Relaxed structures from a DFT study of B on In's site at the coherent twin boundary on (111) in InAs (F-43m)

They can include metastable forms and reference structures, such as a clean host or a free molecule. Learned potentials proposed many of the starting structures, and made any amorphous part.

A guest at one site (As120BIn119), relaxed in r2SCAN:
240
Lattice="12.9594 -7.4821 0 0 14.9643 0 0 0 35.287" pbc="T T T"
In 6.492 -3.744 0.01
In 0.002 0 0.004
In 4.32 0.001 0.004
In 8.649 -0.008 0.01
In 2.161 3.74 0.004
In 10.79 3.738 0.01
In 0.004 7.493 0.01
In 4.318 7.493 0.01
In 8.632 7.474 0.01
In 10.831 -3.758 0.061
In 6.451 3.724 0.061
In 2.161 11.258 0.061
As 6.497 -3.752 2.655
As 10.865 -3.778 2.724
As 4.325 -0.002 2.651
As 8.658 -0.009 2.655
As 2.161 3.746 2.651
As 6.416 3.704 2.724
As 10.784 3.73 2.655
As 0 7.502 2.655
As 4.322 7.502 2.655
As 8.623 7.473 2.655
As 12.956 7.479 2.651
As 2.161 11.298 2.724
In 8.662 -4.996 3.544
In 6.49 -1.252 3.513
In 10.818 -1.261 3.544
In 8.62 2.486 3.544
In 2.161 6.246 3.513
In 6.464 6.221 3.544
In 10.791 6.23 3.513
In 0.005 9.998 3.544
In 4.318 9.998 3.544
In 2.161 -1.152 3.635
In 0.083 2.447 3.634
In 4.239 2.447 3.635
As 8.72 -5.024 6.187
As 6.502 -1.26 6.152
As 10.871 -1.296 6.187
As 8.561 2.457 6.187
As 6.409 6.185 6.187
As 10.778 6.222 6.152
As 2.16 6.26 6.152
As 0.009 10.064 6.187
As 4.313 10.062 6.186
As 2.161 -0.819 6.314
As 0.371 2.28 6.314
As 3.951 2.281 6.314
In 8.669 -2.51 7.043
B 2.162 1.248 7.033
In 10.801 1.248 7.04
In 8.612 4.972 7.043
In 6.482 8.729 7.04
In 2.161 8.762 7.043
In 10.939 -6.264 7.053
In 4.277 -2.36 7.053
In 6.343 1.218 7.053
In 0.095 4.884 7.052
In 4.226 4.884 7.053
In 0.045 12.605 7.053
As 2.16 1.247 9.243
As 4.322 -2.488 9.697
As 8.638 -2.493 9.696
As 6.476 1.243 9.698
As 10.8 1.247 9.694
As 0.006 4.987 9.697
As 4.314 4.987 9.698
As 8.641 4.989 9.696
As 12.958 4.994 9.697
As 2.16 8.728 9.696
As 6.48 8.729 9.694
As 10.804 8.725 9.697
In 2.16 -1.172 10.449
In 0.064 2.457 10.449
In 4.254 2.456 10.449
In 8.641 -4.987 10.57
In 6.479 -1.247 10.58
In 10.799 -1.249 10.57
In 8.638 2.495 10.57
In 2.16 6.235 10.58
In 6.48 6.233 10.57
In 10.8 6.235 10.58
In 0.001 9.977 10.57
In 4.318 9.977 10.57
As 2.16 -1.205 13.121
As 0.036 2.473 13.121
As 4.284 2.473 13.121
As 6.481 -1.247 13.222
As 10.808 -1.248 13.212
As 8.634 2.488 13.212
As 12.957 2.502 13.212
As 2.16 6.236 13.222
As 6.471 6.234 13.212
As 10.798 6.235 13.222
As 4.323 9.984 13.212
As 8.645 9.97 13.213
In 10.833 -3.761 14.045
In 6.445 3.721 14.045
In 2.16 11.263 14.045
In 6.487 -3.742 14.098
In 0.01 0.006 14.073
In 4.309 0.006 14.073
In 8.644 -0.006 14.098
In 2.16 3.729 14.073
In 10.792 3.74 14.098
In 0.003 7.489 14.098
In 4.316 7.489 14.097
In 8.635 7.476 14.098
As 6.482 -3.742 16.743
As 10.815 -3.75 16.704
As 0.004 0.002 16.723
As 4.315 0.002 16.723
As 8.642 -0.002 16.743
As 2.16 3.736 16.723
As 6.464 3.732 16.704
As 10.796 3.74 16.743
As 0 7.485 16.743
As 4.319 7.485 16.743
As 8.637 7.48 16.743
As 2.16 11.241 16.704
In 10.803 -6.236 17.614
In 4.318 -2.49 17.614
In 8.654 -2.503 17.608
In 2.159 1.247 17.619
In 6.475 1.246 17.614
In 10.799 1.247 17.628
In 0.002 4.985 17.614
In 4.317 4.985 17.614
In 8.624 4.979 17.608
In 2.159 8.747 17.608
In 6.479 8.729 17.628
In 0.001 12.474 17.613
As 10.801 -6.235 20.263
As 4.318 -2.493 20.263
As 8.646 -2.498 20.26
As 2.159 1.247 20.267
As 6.477 1.247 20.263
As 10.799 1.247 20.274
As 0 4.986 20.263
As 4.319 4.986 20.263
As 8.633 4.984 20.26
As 2.159 8.737 20.26
As 6.479 8.729 20.274
As 0.001 12.472 20.263
In 6.483 -1.249 21.144
In 2.159 6.239 21.144
In 10.795 6.233 21.144
In 8.641 -4.989 21.154
In 2.159 -1.246 21.154
In 10.801 -1.249 21.154
In 0 2.493 21.154
In 4.318 2.493 21.154
In 8.636 2.493 21.154
In 6.477 6.233 21.154
In 0 9.979 21.154
In 4.319 9.978 21.154
As 8.64 -4.989 23.801
As 2.159 -1.246 23.802
As 6.481 -1.248 23.794
As 10.8 -1.248 23.801
As 0.001 2.493 23.802
As 4.318 2.493 23.802
As 8.638 2.493 23.801
As 2.16 6.236 23.794
As 6.478 6.234 23.801
As 10.798 6.234 23.794
As -0.001 9.977 23.801
As 4.32 9.977 23.801
In 6.48 -3.74 24.692
In 10.799 -3.742 24.691
In 4.322 -0.002 24.693
In 8.638 -0.002 24.692
In 2.159 3.744 24.693
In 6.478 3.74 24.691
In 10.798 3.742 24.692
In 0.001 7.482 24.692
In 4.317 7.482 24.692
In 8.64 7.48 24.692
In 12.956 7.48 24.693
In 2.159 11.223 24.691
As 10.8 -3.742 27.348
As 6.479 3.741 27.348
As 2.16 11.224 27.348
As 6.48 -3.74 27.35
As 4.323 -0.002 27.352
As 8.639 -0.001 27.35
As 2.16 3.745 27.352
As 10.8 3.742 27.35
As 0.001 7.482 27.35
As 4.319 7.481 27.35
As 8.641 7.481 27.35
As 12.956 7.48 27.353
In 8.641 -4.987 28.233
In 2.161 -1.247 28.234
In 6.483 -1.249 28.245
In 10.8 -1.248 28.233
In 0 2.494 28.234
In 4.321 2.494 28.234
In 8.64 2.495 28.233
In 2.161 6.238 28.245
In 6.481 6.234 28.233
In 10.797 6.233 28.245
In 0.002 9.977 28.233
In 4.32 9.976 28.233
As 8.641 -4.989 30.881
As 6.487 -1.251 30.896
As 10.801 -1.248 30.881
As -0.001 2.495 30.882
As 4.321 2.495 30.882
As 8.638 2.494 30.881
As 2.16 6.243 30.896
As 6.479 6.234 30.881
As 10.793 6.231 30.896
As 0.001 9.977 30.881
As 4.32 9.977 30.881
As 2.16 13.715 30.882
In 10.799 -6.234 31.771
In 4.32 -2.495 31.771
In 8.651 -2.5 31.783
In 2.161 1.247 31.761
In 6.481 1.248 31.771
In 10.8 1.247 31.761
In 0 4.988 31.771
In 4.322 4.988 31.771
In 8.63 4.982 31.783
In 2.161 8.742 31.783
In 6.48 8.729 31.761
In 0.001 12.469 31.771
As 4.325 -2.496 34.421
As 8.668 -2.51 34.437
As 2.161 1.247 34.408
As 6.484 1.244 34.421
As 10.8 1.247 34.406
As 0.002 4.993 34.421
As 4.32 4.993 34.421
As 8.613 4.972 34.437
As 12.955 4.986 34.421
As 6.48 8.729 34.406
As 10.796 8.726 34.421
As 2.161 8.761 34.437

A guest at one site (As120BIn119), relaxed in r2SCAN:
240
Lattice="12.9594 -7.4821 0 0 14.9643 0 0 0 35.287" pbc="T T T"
In 6.482 -3.734 0.023
In 10.805 -3.746 0.023
In 0.001 0.001 0.009
In 8.639 0.001 0.009
In 10.795 3.736 0.023
In 0.007 7.481 0.023
In 4.32 7.482 0.009
In 8.633 7.481 0.023
In 2.159 11.23 0.023
As 4.32 -0.011 2.641
As 2.15 3.747 2.641
As 6.49 3.747 2.641
As 10.812 -3.751 2.675
As 6.483 -3.724 2.675
As 8.642 -0.001 2.659
As 10.787 3.731 2.675
As 0.016 7.477 2.675
As 4.32 7.485 2.659
As 8.624 7.477 2.675
As 12.957 7.481 2.659
As 2.157 11.24 2.675
In 10.804 -1.249 3.539
In 4.32 2.495 3.461
In 10.796 6.233 3.539
In 4.32 9.982 3.539
In 8.64 -4.988 3.55
In 2.159 -1.225 3.568
In 6.482 -1.225 3.568
In 0.018 2.483 3.568
In 8.622 2.483 3.568
In 2.18 6.227 3.568
In 6.461 6.226 3.568
In 0 9.977 3.55
As 4.32 2.495 6.094
As 8.64 -4.988 6.198
As 2.165 -1.201 6.224
As 6.475 -1.201 6.223
As 10.8 -1.246 6.182
As 0.042 2.476 6.224
As 8.598 2.476 6.223
As 2.197 6.209 6.223
As 6.443 6.209 6.223
As 10.8 6.236 6.182
As 0 9.977 6.198
As 4.32 9.976 6.182
In 10.814 -6.232 7.073
In 4.321 -2.49 7.059
In 8.632 -2.482 7.072
In 10.786 1.25 7.073
In 0.003 4.988 7.059
In 8.638 4.987 7.059
In 2.166 8.717 7.073
In 6.475 8.717 7.073
In 0.009 12.482 7.073
In 2.245 1.296 7.162
In 6.396 1.297 7.162
In 4.32 4.892 7.162
As 10.876 -6.205 9.724
As 12.943 -2.484 9.71
As 8.575 -2.443 9.724
As 10.722 1.277 9.724
As 8.656 4.998 9.71
As 2.172 8.649 9.724
As 6.467 8.648 9.724
As 0.064 12.522 9.724
As 4.32 12.452 9.71
As 2.531 1.462 9.853
As 6.108 1.462 9.852
As 4.32 4.559 9.852
In 8.639 -4.988 10.569
In 10.775 -1.233 10.583
In 2.241 -1.137 10.585
In 6.398 -1.137 10.584
In 0.135 2.511 10.585
B 4.318 2.494 10.581
In 8.502 2.511 10.585
In 12.958 2.494 10.569
In 2.214 6.11 10.584
In 6.425 6.109 10.584
In 10.823 6.249 10.583
In 4.319 9.949 10.583
As 4.32 2.494 12.764
As 8.64 -4.988 13.213
As 2.157 -1.241 13.22
As 6.482 -1.241 13.219
As 10.798 -1.246 13.225
As 0.004 2.489 13.22
As 8.636 2.489 13.22
As 2.166 6.235 13.219
As 6.473 6.234 13.219
As 10.801 6.236 13.225
As 0 9.976 13.213
As 4.32 9.975 13.225
In 4.32 0.074 13.969
In 2.223 3.704 13.969
In 6.416 3.704 13.969
In 6.479 -3.739 14.093
In 10.801 -3.742 14.093
In 0 0 14.105
In 8.639 0 14.105
In 10.798 3.74 14.093
In 0.001 7.481 14.093
In 4.32 7.482 14.105
In 8.637 7.481 14.093
In 2.159 11.225 14.093
As 4.32 0.042 16.643
As 2.197 3.719 16.643
As 6.443 3.719 16.644
As 6.483 -3.734 16.737
As 10.805 -3.748 16.737
As 0 0 16.748
As 8.639 0 16.748
As 10.794 3.734 16.737
As 0.008 7.481 16.737
As 4.32 7.481 16.748
As 8.631 7.481 16.737
As 2.157 11.231 16.737
In 4.32 -2.454 17.569
In 8.647 -2.495 17.623
In 10.803 1.24 17.623
In 2.171 1.253 17.598
In 6.468 1.253 17.599
In 0.035 4.967 17.569
In 4.32 4.974 17.599
In 8.604 4.967 17.569
In 12.951 4.987 17.623
In 2.163 8.735 17.623
In 6.476 8.735 17.623
In 10.795 8.722 17.623
As 4.32 -2.477 20.228
As 2.164 1.249 20.249
As 6.475 1.249 20.249
As 0.015 4.979 20.228
As 4.32 4.982 20.249
As 8.624 4.979 20.228
As 8.642 -2.496 20.268
As 10.802 1.244 20.268
As 12.956 4.987 20.268
As 2.161 8.731 20.268
As 6.479 8.731 20.268
As 10.797 8.726 20.268
In 10.815 -1.257 21.133
In 2.161 -1.244 21.139
In 6.477 -1.244 21.139
In 0.004 2.493 21.138
In 4.319 2.493 21.146
In 8.635 2.493 21.139
In 2.162 6.231 21.139
In 6.477 6.231 21.139
In 10.784 6.225 21.133
In 4.319 9.993 21.133
In 8.639 -4.989 21.153
In 0 9.975 21.153
As 8.639 -4.989 23.799
As 10.806 -1.252 23.784
As 2.161 -1.247 23.788
As 6.478 -1.247 23.788
As 0.001 2.494 23.787
As 4.32 2.493 23.794
As 8.638 2.494 23.788
As 2.16 6.233 23.788
As 6.479 6.233 23.788
As 10.793 6.23 23.784
As 0 9.975 23.799
As 4.32 9.983 23.784
In 6.479 -3.74 24.684
In 10.801 -3.743 24.684
In 4.319 -0.001 24.685
In 8.642 -0.003 24.673
In 2.159 3.74 24.685
In 6.479 3.74 24.685
In 10.797 3.739 24.684
In 0.001 7.479 24.684
In 4.319 7.485 24.673
In 8.637 7.479 24.684
In 12.955 7.479 24.673
In 2.16 11.224 24.684
As 6.479 -3.741 27.342
As 10.8 -3.741 27.342
As 0 -0.001 27.334
As 4.32 -0.002 27.343
As 8.64 -0.001 27.334
As 2.159 3.741 27.343
As 6.481 3.741 27.343
As 10.799 3.741 27.342
As 0 7.481 27.342
As 4.32 7.482 27.334
As 8.64 7.481 27.342
As 2.161 11.223 27.342
In 8.64 -4.988 28.227
In 2.158 -1.247 28.227
In 6.483 -1.247 28.227
In 10.799 -1.246 28.226
In 0 2.492 28.227
In 4.32 2.494 28.225
In 8.641 2.492 28.227
In 2.162 6.237 28.227
In 6.479 6.237 28.227
In 10.802 6.236 28.226
In 0.001 9.976 28.227
In 4.32 9.974 28.226
As 8.64 -4.988 30.877
As 12.957 -4.989 30.876
As 6.482 -1.249 30.876
As 10.796 -1.245 30.875
As 4.32 2.494 30.873
As 8.642 2.493 30.876
As 2.159 6.237 30.876
As 6.48 6.237 30.876
As 10.803 6.237 30.875
As 0 9.976 30.877
As 4.32 9.972 30.875
As 2.158 13.715 30.876
In 10.798 -6.235 31.767
In 8.641 -2.496 31.767
In 12.957 -2.492 31.757
In 2.16 1.247 31.758
In 6.481 1.246 31.758
In 10.802 1.247 31.767
In 4.32 4.989 31.758
In 8.643 4.99 31.756
In 2.159 8.731 31.767
In 6.481 8.731 31.767
In -0.001 12.468 31.767
In 4.32 12.467 31.756
As 8.645 -2.496 34.418
As 12.953 -2.49 34.406
As 2.16 1.247 34.406
As 6.48 1.247 34.407
As 10.804 1.244 34.418
As 4.32 4.989 34.407
As 8.646 4.992 34.406
As 12.955 4.986 34.418
As 2.16 8.735 34.418
As 6.48 8.735 34.418
As 10.795 8.726 34.418
As 4.32 12.463 34.406
In 4.32 -0.008 35.282
In 2.153 3.745 35.282
In 6.487 3.745 35.282

A guest at one site (As120BIn119), relaxed in r2SCAN:
240
Lattice="12.9594 -7.4821 0 0 14.9643 0 0 0 35.287" pbc="T T T"
In 6.478 -3.72 0.015
In 10.82 -3.749 0.015
In 10.781 3.733 0.015
In 0.018 7.469 0.015
In 8.624 7.469 0.015
In 2.164 11.244 0.015
In 4.321 0.098 0.111
In 2.246 3.692 0.112
In 6.396 3.692 0.111
As 8.654 -0.008 2.635
As 4.32 7.498 2.636
As 12.946 7.474 2.636
As 10.875 -3.775 2.658
As 6.474 -3.66 2.658
As 10.726 3.707 2.658
As 0.067 7.436 2.658
As 8.573 7.435 2.658
As 2.168 11.305 2.658
As 4.321 0.427 2.794
As 2.53 3.528 2.794
As 6.112 3.528 2.794
In 8.642 -4.988 3.512
In 10.825 -1.26 3.506
In 2.215 -1.12 3.52
In 6.427 -1.121 3.52
In 0.137 2.477 3.521
B 4.322 2.495 3.525
In 8.505 2.477 3.521
In 2.243 6.127 3.52
In 6.398 6.126 3.521
In 10.776 6.221 3.506
In 0.001 9.977 3.512
In 4.321 10.005 3.506
As 4.32 2.495 5.709
As 10.802 -1.248 6.148
As 10.798 6.234 6.148
As 4.321 9.979 6.148
As 8.64 -4.988 6.156
As 2.163 -1.246 6.154
As 6.478 -1.246 6.154
As 0.002 2.496 6.154
As 8.639 2.496 6.155
As 2.16 6.234 6.154
As 6.481 6.234 6.155
As 0.001 9.977 6.156
In 2.222 1.283 6.913
In 6.419 1.283 6.913
In 4.321 4.918 6.913
In 4.321 -2.493 7.036
In 8.645 -2.49 7.036
In 10.8 1.242 7.036
In 0.001 4.989 7.036
In 8.641 4.989 7.036
In 12.956 4.992 7.036
In 2.166 8.732 7.036
In 6.476 8.732 7.036
In 10.801 8.725 7.036
As 2.195 1.268 9.598
As 6.445 1.267 9.598
As 4.32 4.948 9.598
As 10.805 -6.233 9.689
As 8.636 -2.49 9.688
As 12.956 -2.492 9.686
As 10.795 1.249 9.688
As 8.643 4.991 9.686
As 2.161 8.724 9.688
As 6.479 8.724 9.688
As 0.004 12.474 9.689
As 4.32 12.466 9.686
In 2.167 -1.219 10.532
In 6.472 -1.219 10.532
In 0.028 2.487 10.532
In 8.612 2.487 10.532
In 2.18 6.215 10.532
In 6.459 6.215 10.532
In 8.639 -4.988 10.569
In 10.797 -1.245 10.571
In 4.32 2.494 10.574
In 10.802 6.237 10.571
In 0 9.976 10.569
In 4.32 9.973 10.571
As 8.64 -4.988 13.213
As 2.16 -1.235 13.187
As 6.48 -1.235 13.187
As 10.801 -1.247 13.215
As 0.01 2.488 13.187
As 4.32 2.495 13.214
As 8.63 2.488 13.187
As 2.17 6.23 13.187
As 6.47 6.23 13.187
As 10.798 6.235 13.215
As 0 9.977 13.213
As 4.32 9.978 13.215
In 6.48 -3.729 14.084
In 10.809 -3.747 14.084
In 0.002 0.001 14.091
In 4.319 -0.002 14.09
In 8.637 0.001 14.091
In 2.157 3.743 14.09
In 6.482 3.742 14.09
In 10.789 3.735 14.084
In 0.01 7.477 14.084
In 4.32 7.48 14.091
In 8.629 7.477 14.084
In 2.159 11.235 14.084
As 6.479 -3.736 16.735
As 10.804 -3.743 16.735
As 0 0 16.739
As 4.32 0 16.739
As 8.639 0 16.739
As 2.159 3.741 16.739
As 6.48 3.741 16.739
As 10.795 3.739 16.735
As 0.004 7.479 16.735
As 4.32 7.482 16.739
As 8.635 7.48 16.735
As 2.16 11.228 16.735
In 4.319 -2.493 17.629
In 8.642 -2.496 17.621
In 2.159 1.247 17.626
In 6.479 1.247 17.626
In 10.802 1.245 17.621
In 0 4.987 17.629
In 4.319 4.988 17.626
In 8.638 4.987 17.628
In 12.956 4.986 17.621
In 2.159 8.732 17.621
In 6.479 8.732 17.621
In 10.796 8.728 17.621
As 4.319 -2.493 20.278
As 8.64 -2.495 20.272
As 2.16 1.247 20.275
As 6.479 1.247 20.275
As 10.8 1.246 20.272
As 0 4.988 20.278
As 4.319 4.987 20.275
As 8.638 4.987 20.278
As 12.958 4.987 20.272
As 2.159 8.73 20.272
As 6.479 8.73 20.272
As 10.798 8.728 20.272
In 8.639 -4.989 21.161
In 12.958 -4.991 21.161
In 6.481 -1.247 21.161
In 10.798 -1.247 21.16
In 4.319 2.494 21.163
In 8.64 2.491 21.161
In 2.161 6.237 21.161
In 6.478 6.237 21.161
In 10.799 6.235 21.16
In -0.001 9.976 21.161
In 4.319 9.975 21.16
In 2.157 13.717 21.161
As 8.639 -4.989 23.809
As 2.156 -1.246 23.81
As 6.482 -1.246 23.81
As 10.798 -1.247 23.808
As -0.001 2.49 23.81
As 4.319 2.494 23.811
As 8.639 2.49 23.81
As 2.162 6.237 23.81
As 6.476 6.236 23.81
As 10.8 6.235 23.808
As -0.001 9.976 23.809
As 4.319 9.975 23.808
In 6.478 -3.741 24.699
In 10.8 -3.741 24.699
In 4.319 -0.002 24.699
In 8.641 -0.002 24.711
In 2.157 3.741 24.699
In 6.48 3.741 24.699
In 10.797 3.741 24.699
In -0.001 7.48 24.699
In 4.319 7.485 24.711
In 8.639 7.48 24.699
In 12.956 7.48 24.711
In 2.16 11.223 24.699
As 6.479 -3.74 27.356
As 10.801 -3.742 27.356
As 4.32 -0.002 27.357
As 8.647 -0.005 27.372
As 2.159 3.741 27.357
As 6.481 3.742 27.357
As 10.798 3.74 27.356
As 0.001 7.481 27.356
As 4.32 7.49 27.372
As 8.639 7.481 27.356
As 12.952 7.478 27.372
As 2.161 11.224 27.356
In 8.64 -4.988 28.237
In 2.161 -1.248 28.246
In 6.48 -1.248 28.246
In 0 2.495 28.246
In 4.32 2.494 28.236
In 8.641 2.495 28.246
In 2.159 6.235 28.246
In 6.482 6.235 28.246
In 0.001 9.976 28.237
In 10.811 -1.254 28.259
In 10.789 6.228 28.259
In 4.32 9.989 28.259
As 8.64 -4.989 30.882
As 12.956 -4.992 30.895
As 10.828 -1.264 30.911
As 6.484 -1.249 30.895
As 4.32 2.494 30.882
As 8.643 2.491 30.895
As 2.161 6.239 30.895
As 6.479 6.239 30.895
As 10.771 6.218 30.911
As 0 9.976 30.882
As 4.32 10.008 30.911
As 2.156 13.715 30.895
In 4.32 -2.459 31.823
In 8.651 -2.496 31.771
In 2.161 1.247 31.766
In 6.48 1.247 31.766
In 10.807 1.239 31.771
In 0.032 4.97 31.823
In 4.32 4.987 31.766
In 8.609 4.97 31.824
In 12.949 4.986 31.771
In 2.164 8.739 31.771
In 6.477 8.739 31.771
In 10.793 8.721 31.771
As 8.656 -2.503 34.416
As 2.156 1.244 34.413
As 6.485 1.244 34.413
As 10.815 1.237 34.416
As 4.32 4.993 34.413
As 12.944 4.98 34.416
As 2.161 8.747 34.416
As 6.48 8.747 34.416
As 10.785 8.719 34.416
As 4.321 -2.418 34.487
As 0.067 4.95 34.487
As 8.574 4.95 34.487
In 8.649 -0.005 35.281
In 4.321 7.491 35.281
In 12.952 7.478 35.282

A guest at one site (As120BIn119), relaxed in r2SCAN:
240
Lattice="12.9594 -7.4821 0 0 14.9643 0 0 0 35.287" pbc="T T T"
In 6.48 -3.74 0.002
In 10.799 -3.739 -0.002
In 0.001 0.001 -0.003
In 4.322 0.001 -0.002
In 8.641 0.001 0.017
In 2.162 3.743 -0.002
In 6.481 3.742 0.002
In 10.8 3.74 -0.002
In 0.001 7.482 0.002
In 4.321 7.483 0.017
In 8.639 7.484 -0.002
In 2.161 11.222 -0.002
As 10.798 -3.739 2.647
As 0.001 0.001 2.645
As 4.322 0.002 2.647
As 2.162 3.743 2.647
As 10.8 3.74 2.647
As 8.638 7.484 2.647
As 2.16 11.222 2.647
As 6.479 -3.74 2.652
As 8.64 0.001 2.671
As 6.481 3.742 2.652
As 0.001 7.482 2.652
As 4.32 7.483 2.671
In 8.64 -4.987 3.536
In 10.806 -1.25 3.548
In 2.162 -1.247 3.525
In 6.474 -1.249 3.548
In 0.001 2.497 3.525
In 4.321 2.495 3.536
In 8.641 2.502 3.548
In 2.155 6.232 3.548
In 6.487 6.233 3.548
In 10.799 6.235 3.525
In 0.001 9.977 3.536
In 4.32 9.984 3.548
As 8.639 -4.986 6.183
As 10.812 -1.26 6.198
As 2.156 -1.244 6.171
As 6.462 -1.25 6.198
As 0 2.49 6.171
As 4.322 2.496 6.183
As 8.646 2.512 6.198
As 2.149 6.222 6.198
As 6.498 6.232 6.198
As 10.804 6.238 6.171
As 0 9.976 6.183
As 4.314 9.994 6.198
In 10.804 -6.236 7.061
In 4.293 -2.477 7.12
In 8.634 -2.49 7.07
In 2.157 1.246 7.061
In 10.801 1.241 7.069
In 6.487 1.252 7.069
In 0.001 4.958 7.119
In 4.327 4.992 7.07
In 8.668 5.005 7.12
In 2.16 8.723 7.07
In 6.474 8.734 7.069
In 0.001 12.475 7.061
As 10.794 -6.232 9.717
As 8.622 -2.487 9.724
As 10.801 1.229 9.724
As 2.165 1.251 9.717
As 6.494 1.258 9.724
As 4.336 4.995 9.724
As 2.157 8.711 9.724
As 6.465 8.74 9.723
As -0.001 12.464 9.716
As 4.253 -2.455 9.792
As -0.001 4.911 9.791
As 8.706 5.027 9.791
In 8.631 -4.984 10.59
In 10.802 -1.268 10.607
In 6.459 -1.239 10.607
In 4.327 2.498 10.59
In 8.656 2.508 10.607
In 2.156 6.214 10.607
In 6.499 6.243 10.607
In -0.001 9.967 10.59
In 4.302 9.989 10.607
In 2.074 -1.198 10.701
In -0.001 2.396 10.701
In 10.884 6.284 10.701
As 8.626 -4.98 13.23
As 10.807 -1.328 13.249
As 6.404 -1.214 13.25
As 4.333 2.502 13.23
As 8.706 2.542 13.249
As 2.151 6.153 13.249
As 6.554 6.269 13.25
As 0 9.96 13.23
As 4.253 10.023 13.249
As 1.791 -1.034 13.382
As 0 2.068 13.382
As 11.167 6.447 13.382
In 10.853 -3.866 14.112
In 6.454 -3.728 14.101
In 4.183 0.015 14.113
In 8.638 0 14.1
In 2.105 3.615 14.113
In 6.504 3.755 14.101
In 10.88 3.85 14.113
In -0.001 7.453 14.101
In 4.319 7.481 14.1
In 8.774 7.497 14.113
B 12.958 7.481 14.109
In 2.078 11.333 14.112
As -0.001 14.963 16.293
As 6.478 -3.742 16.746
As 10.804 -3.742 16.747
As 4.316 -0.005 16.748
As 8.639 -0.001 16.744
As 2.154 3.74 16.748
As 6.48 3.741 16.746
As 10.796 3.745 16.748
As -0.001 7.48 16.746
As 4.319 7.481 16.744
As 8.642 7.477 16.748
As 2.161 11.227 16.747
In 2.095 1.209 17.497
In 10.861 8.692 17.497
In -0.001 12.542 17.497
In 8.639 -2.497 17.621
In 6.477 1.247 17.621
In 10.8 1.247 17.621
In -0.001 4.988 17.63
In 4.319 4.985 17.621
In 8.637 4.986 17.63
In 2.157 8.729 17.621
In 6.48 8.729 17.621
In 4.32 12.468 17.63
As 10.835 -6.257 20.172
As 2.123 1.225 20.172
As -0.001 12.511 20.172
As 8.646 -2.497 20.265
As 6.474 1.24 20.265
As 10.797 1.253 20.265
As -0.001 4.987 20.273
As 4.311 4.985 20.265
As 8.639 4.987 20.273
As 2.161 8.735 20.265
As 6.484 8.722 20.265
As 4.319 12.469 20.273
In 6.482 -1.254 21.149
In 10.802 -1.242 21.149
In -0.001 2.48 21.125
In 4.284 2.473 21.098
In 8.632 2.492 21.149
In 2.155 6.24 21.149
In 6.475 6.228 21.149
In 10.809 6.24 21.125
In -0.001 10.015 21.098
In 4.326 9.975 21.149
In 8.673 9.955 21.098
In 2.148 13.722 21.125
As 8.654 -4.998 23.756
As 6.481 -1.25 23.793
As 10.8 -1.246 23.793
As -0.001 2.488 23.774
As 4.304 2.484 23.756
As 8.636 2.492 23.793
As 2.158 6.236 23.793
As 6.477 6.232 23.793
As 10.803 6.237 23.774
As -0.001 9.993 23.756
As 4.322 9.975 23.793
As 2.155 13.719 23.774
In 10.801 -3.746 24.671
In 4.314 -0.002 24.67
In 8.639 -0.001 24.682
In 2.156 3.736 24.67
In 6.464 3.731 24.664
In 10.8 3.744 24.67
In -0.001 7.498 24.664
In 4.319 7.481 24.682
In 8.643 7.48 24.67
In 2.157 11.226 24.671
In 6.493 11.213 24.664
In -0.001 14.963 24.676
As 6.486 -3.745 27.325
As 10.8 -3.743 27.329
As 0 0 27.333
As 4.319 0 27.329
As 8.64 0 27.337
As 2.16 3.74 27.329
As 6.474 3.737 27.325
As 10.8 3.741 27.329
As 0 7.488 27.325
As 4.32 7.482 27.337
As 8.641 7.482 27.329
As 2.16 11.224 27.329
In 8.642 -4.989 28.221
In 6.479 -1.25 28.214
In 2.161 -1.247 28.217
In 10.803 -1.247 28.214
In 0.001 2.494 28.217
In 4.318 2.493 28.221
In 8.638 2.496 28.214
In 2.157 6.236 28.214
In 6.481 6.232 28.214
In 10.8 6.235 28.217
In 0.001 9.978 28.221
In 4.323 9.978 28.214
As 8.639 -4.988 30.869
As 2.16 -1.247 30.865
As 6.479 -1.248 30.863
As 10.801 -1.248 30.863
As 0 2.494 30.865
As 4.321 2.495 30.869
As 8.64 2.495 30.863
As 2.159 6.234 30.863
As 6.481 6.235 30.863
As 10.8 6.235 30.865
As 0 9.975 30.869
As 4.32 9.977 30.863
In 10.8 -6.235 31.751
In 4.321 -2.494 31.752
In 8.64 -2.491 31.753
In 2.161 1.247 31.751
In 6.483 1.246 31.753
In 10.798 1.246 31.753
In 0.001 4.988 31.752
In 4.321 4.991 31.753
In 8.64 4.988 31.752
In 2.163 8.728 31.753
In 6.478 8.728 31.753
In 0.001 12.47 31.751
As 10.799 -6.234 34.4
As 4.32 -2.494 34.401
As 8.639 -2.49 34.403
As 2.161 1.248 34.4
As 6.484 1.247 34.403
As 10.798 1.244 34.403
As 0.001 4.988 34.401
As 4.322 4.992 34.403
As 8.64 4.989 34.401
As 2.163 8.727 34.403
As 6.477 8.729 34.403
As 0 12.47 34.4
